Relaxed structures from a DFT study of the aqueous cleavage of the Si-N bond of Si(NH2)2F-NHSiH3 (a cluster model of silicon nitride) by HF2⁻; no further explicit waters

They can include metastable forms and fragments. Learned potentials proposed many of the starting structures.

The reactants' complex (3 F, 9 H, 3 N and 2 Si atoms, charge -1, singlet), relaxed in B3LYP-D4 in a continuum of water:
17
pbc="F F F"
N 0.076 -1.035 -1.746
Si -0.774 0.071 -0.786
N -2.327 -0.493 -0.379
F -1.123 1.435 -1.634
N 0.189 0.521 0.552
Si -0.292 0.687 2.201
F 2.998 0.8 -0.099
F 3.038 -1.059 -1.426
H 1.095 -1.113 -1.694
H -0.289 -1.347 -2.643
H -3.083 0.148 -0.149
H -2.454 -1.397 0.07
H 1.19 0.686 0.366
H -0.681 -0.607 2.827
H 0.857 1.244 2.959
H -1.456 1.6 2.354
H 3.035 -0.141 -0.772

The products' complex (3 F, 9 H, 3 N and 2 Si atoms, charge -1, singlet), relaxed in B3LYP-D4 in a continuum of water:
17
pbc="F F F"
N 1.667 1.077 0.845
Si 0.116 1.792 0.589
N -1.11 1.385 -0.55
F 0.799 2.931 -0.517
N -0.333 -2.065 0.598
Si -0.128 -2.141 -1.11
F -0.252 3.046 1.623
F -0.588 0.688 1.743
H 1.76 0.176 1.303
H -0.462 -1.154 1.046
H -1.078 1.695 -1.516
H -1.774 0.634 -0.398
H -0.929 -2.763 1.041
H 1.036 -1.313 -1.508
H -1.29 -1.692 -1.932
H 0.13 -3.561 -1.465
H 2.436 1.265 0.21

An intermediate (3 F, 9 H, 3 N and 2 Si atoms, charge -1, singlet), relaxed in B3LYP-D4 in a continuum of water:
17
pbc="F F F"
N 0.415 1.777 1.153
Si 0.378 0.334 0.232
N 0.726 0.453 -1.584
F 2.069 0.093 0.477
N 0.003 -1.27 0.776
Si -1.542 -2.028 0.814
F -1.298 0.598 -0.148
F 1.251 2.798 -2.365
H 1.25 2.117 1.618
H 0.953 1.489 -1.907
H 1.53 -0.119 -1.856
H -0.071 0.141 -2.147
H 0.787 -1.829 1.106
H -1.348 -3.398 1.363
H -2.531 -1.337 1.684
H -2.169 -2.174 -0.527
H -0.403 2.355 1.311

An intermediate (3 F, 9 H, 3 N and 2 Si atoms, charge -1, singlet), relaxed in B3LYP-D4 in a continuum of water:
17
pbc="F F F"
N -0.278 1.382 -1.814
Si 0.311 0.832 -0.283
N 1.79 1.338 0.46
F 1.146 -0.493 -1.068
N -0.666 -0.403 0.619
Si 0.033 -1.968 0.998
F -2.736 -0.888 -0.675
F -0.56 2.096 0.535
H -0.219 0.793 -2.639
H -1.043 2.046 -1.872
H 1.867 2.247 0.905
H 2.686 0.991 0.134
H -1.847 -0.669 -0.151
H -0.061 -2.884 -0.161
H 1.441 -1.896 1.459
H -0.776 -2.546 2.105
H -1.087 0.023 1.45

An intermediate (3 F, 9 H, 3 N and 2 Si atoms, charge -1, singlet), relaxed in B3LYP-D4 in a continuum of water:
17
pbc="F F F"
N -0.158 1.623 -1.841
Si 0.435 0.557 -0.633
N 2.003 0.362 0.05
F 0.017 1.68 0.609
N -0.818 -0.623 0.086
Si -0.31 -1.507 1.558
F 0.791 -0.642 -1.834
F -3.041 0.425 0.602
H -0.485 2.561 -1.636
H -0.093 1.424 -2.833
H 2.359 0.978 0.774
H 2.733 -0.171 -0.411
H -1.051 -1.313 -0.638
H 0.803 -2.421 1.227
H 0.081 -0.528 2.589
H -1.477 -2.295 2.019
H -1.789 -0.109 0.313
